Relaxed surfaces of TaS (P-6m2)

Miller indices refer to the conventional cell with roughly a = 3.3 Å, c = 3.3 Å. A slab's termination, or an adsorbate's site, needn't be the most stable one. Unless it was free, the lattice is the bulk crystal's, which may come from another functional.

A (21-31) slab (15 S and 15 Ta atoms), relaxed in r2SCAN with the first 12 atoms held:
30
Lattice="4.6572 0 0 -1.071 6.4718 0 0 0 29.9968" pbc="T T F"
S 3.549 1.492 12.369
Ta 3.586 3.999 12.539
S 1.258 3.586 13.387
Ta 1.295 6.093 13.557
S 3.624 5.68 14.405
Ta 0.075 1.715 14.574
S 2.403 1.303 15.422
Ta 2.441 3.809 15.592
S 0.112 3.397 16.44
Ta 0.149 5.903 16.61
S 2.478 5.491 17.458
Ta 3.586 1.525 17.628
S 0.041 4.783 7.261
Ta 2.38 5.021 8.1
S 3.396 0.975 8.229
Ta 1.059 0.394 8.924
Ta 0.15 4.115 9.699
S 2.464 3.583 10.204
Ta 2.465 6.164 10.592
S 0.123 5.826 11.391
Ta 1.205 1.835 11.522
S 1.256 1.115 18.469
Ta 1.269 3.626 18.697
S 3.618 3.214 19.446
Ta 3.71 5.68 19.623
Ta 2.468 1.385 20.643
S 1.367 5.339 20.626
Ta 0.271 3.311 21.455
S 0.195 0.804 21.637
S 2.559 2.99 22.502

A (0001) slab (10 S and 10 Ta atoms), relaxed in r2SCAN:
20
Lattice="3.2666 0 0 0 5.658 0 0 0 31.4972" pbc="T T F"
S 1.633 4.694 7.583
Ta 0 0.017 9.142
Ta 1.633 2.809 9.194
S 0 1.898 10.726
S 1.633 4.708 10.751
Ta 0 0.012 12.436
Ta 1.633 2.826 12.433
S 0 1.894 14.081
S 1.633 4.714 14.056
Ta 0 0.003 15.746
Ta 1.633 2.832 15.752
S 0 1.885 17.441
S 1.633 4.723 17.416
Ta 1.633 2.841 19.061
Ta 0 5.655 19.064
S 0 1.879 20.746
S 1.633 4.727 20.771
Ta 0 5.638 22.303
Ta 1.633 2.846 22.355
S 0 1.865 23.914

A (10-12) slab (11 S and 11 Ta atoms), relaxed in r2SCAN with the first 10 atoms held:
22
Lattice="3.2666 0 0 0 6.5599 0 0 0 30.1698" pbc="T T F"
S 0 5.826 11.745
Ta 1.633 0.919 12.699
S 1.633 3.386 13.176
Ta 0 5.039 14.131
S 0 0.946 14.608
Ta 1.633 2.599 15.562
S 1.633 5.066 16.039
Ta 0 0.159 16.994
S 0 2.626 17.471
Ta 1.633 4.279 18.425
S 1.633 0.26 7.485
Ta 0 1.671 8.617
S 0 4.172 8.883
Ta 1.633 5.839 9.801
S 1.633 1.742 10.375
Ta 0 3.405 11.289
S 1.633 0.202 18.939
Ta 0 1.806 19.904
S 0 4.284 20.251
Ta 1.633 5.758 21.337
S 1.633 1.752 21.936
Ta 0 3.781 22.484
